Relaxed structures: Co2Si on SiGe(110)

The contact is strained to fit the semiconductor's face, in one or more orientations, and the learned potential PET-MAD chose the terminations. DFT then relaxed each cell, with the semiconductor's middle held.

A periodic cell with two interfaces (Co53Ge39Si67), relaxed in r2SCAN:
159
Lattice="3.9206 5.5446 0 -7.8412 5.5446 0 -0.0909 0.4017 38.3957" pbc="T T T"
Si -1.96 2.772 0
Si 1.96 2.772 0
Ge -3.921 4.158 0
Ge 0 4.158 0
Si -1.96 8.317 0
Ge -3.921 9.703 0
Si -3.921 5.545 1.96
Si 0 5.545 1.96
Ge -5.881 6.931 1.96
Ge -1.96 6.931 1.96
Ge 1.96 6.931 1.96
Si -3.921 11.089 1.96
Si -1.96 2.772 3.921
Ge -3.921 4.158 3.921
Ge 0 4.158 3.921
Si -5.881 8.317 3.921
Si -1.96 8.317 3.921
Ge -3.921 9.703 3.921
Ge 1.967 6.915 5.843
Si -3.925 5.557 5.861
Si -0.005 5.554 5.861
Ge -5.886 6.935 5.9
Ge -1.961 6.949 5.925
Si -3.915 11.07 5.895
Si -1.963 2.818 7.733
Ge 0.015 4.148 7.788
Ge -3.939 4.167 7.793
Si -5.885 8.3 7.886
Si -1.954 8.301 7.941
Ge -3.914 9.671 7.857
Ge 1.965 6.884 9.569
Si -3.897 5.624 9.68
Si -0.027 5.558 9.702
Si -3.93 11.048 9.81
Ge -5.908 6.952 9.894
Ge -1.933 6.985 9.999
Ge -1.781 2.599 11.643
Ge -3.945 4.316 11.659
Si -0.004 4.663 11.845
Ge -4.203 10.088 12.012
Si -5.734 7.764 12.188
Si -1.887 7.312 12.529
Co -2.024 4.459 13.186
Co 1.655 4.154 13.322
Co -1.679 9.562 13.32
Si -6.888 6.066 13.418
Co 2.554 6.517 13.351
Co -3.889 8.204 13.359
Si -0.162 2.83 13.544
Si -4.058 5.933 13.546
Co -0.136 6.072 13.54
Si -3.525 2.675 13.552
Co -4.395 10.339 15.121
Si -1.741 5.628 15.231
Si 1.427 5.927 15.249
Si -5.569 8.319 15.208
Co -1.976 2.687 15.265
Co -0.008 4.164 15.296
Co -3.706 4.386 15.263
Si -2.607 8.905 15.344
Co 0.235 1.597 15.397
Co -5.798 5.565 15.361
Co -0.759 7.673 15.39
Co -3.732 6.947 15.531
Co 1.778 4.249 17.125
Si -3.354 2.648 17.18
Si -0.161 2.946 17.212
Co -1.913 4.424 17.173
Si -7.282 5.42 17.179
Co -0.004 5.925 17.16
Co 2.495 6.57 17.158
Co -5.816 7.206 17.215
Co -3.924 8.736 17.242
Co -1.417 9.331 17.232
Si -4.111 5.65 17.285
Co -2.173 7.004 17.324
Co 0.222 1.612 19.093
Co -1.924 2.714 19.058
Co 0.004 4.191 19.085
Co -3.692 4.371 19.129
Co -5.89 5.446 19.108
Si -1.764 5.637 19.108
Si 1.39 6.021 19.05
Co -3.991 6.973 19.123
Co -0.542 7.592 19.078
Si -5.693 8.478 19.092
Si -2.531 8.73 19.118
Co -4.5 10.413 19.084
Si -3.267 2.639 20.909
Co -0.006 5.874 20.872
Co -2.215 6.982 20.941
Si -0.195 2.951 21.011
Co 1.735 4.245 20.997
Co -1.953 4.431 21.028
Si -7.286 5.404 20.979
Si -4.139 5.724 21.032
Co 2.496 6.553 20.996
Co -5.88 7.217 20.989
Co -3.911 8.706 20.978
Co -1.367 9.275 20.998
Co -0.482 7.355 22.622
Co -5.873 5.488 22.788
Co 0.133 1.567 22.895
Co -2.003 2.678 22.935
Co -3.813 4.323 22.946
Co -0.132 4.294 22.896
Si -1.971 5.669 22.922
Si 1.444 5.932 22.93
Co -3.905 7.143 22.898
Si -5.832 8.479 22.874
Co -4.461 10.262 22.909
Si -2.316 8.777 23.015
Co -5.79 7.125 24.64
Si 0.316 8.034 24.585
Si -0.265 2.9 24.736
Si -7.297 5.526 24.686
Co -1.832 7.184 24.734
Co 1.544 4.188 24.869
Si -3.834 6.061 24.865
Co -5.352 4.304 24.985
Co -2.144 4.446 24.952
Co 2.337 6.577 24.973
Co -3.849 8.751 25.087
Ge -0.205 5.594 25.878
Si -1.993 2.72 26.48
Si -5.663 8.235 26.473
Si -2.167 8.402 26.546
Ge 3.062 4.96 26.593
Ge -3.864 4.347 26.832
Si -0.09 5.979 28.401
Ge -5.965 7.225 28.599
Si -0.157 0.366 28.676
Ge -2.05 1.822 28.697
Si -3.949 5.907 28.665
Ge -2.038 7.357 28.676
Ge -0.08 4.588 30.433
Si 1.841 3.136 30.528
Si -2.047 3.227 30.6
Ge -4.013 4.571 30.626
Si -2.043 8.728 30.609
Ge -4.032 10.046 30.59
Si -0.105 0.39 32.517
Ge -2.046 1.794 32.518
Si -0.076 5.929 32.467
Si -4.019 5.969 32.546
Ge -5.993 7.333 32.514
Ge -2.037 7.319 32.533
Si -2.051 3.174 34.475
Si 1.869 3.174 34.475
Ge -4.011 4.56 34.475
Ge -0.091 4.56 34.475
Si -2.051 8.719 34.475
Ge -4.011 10.105 34.475
Si -0.091 0.402 36.435
Ge -2.051 1.788 36.435
Si -4.011 5.946 36.435
Si -0.091 5.946 36.435
Ge -5.972 7.332 36.435
Ge -2.051 7.332 36.435
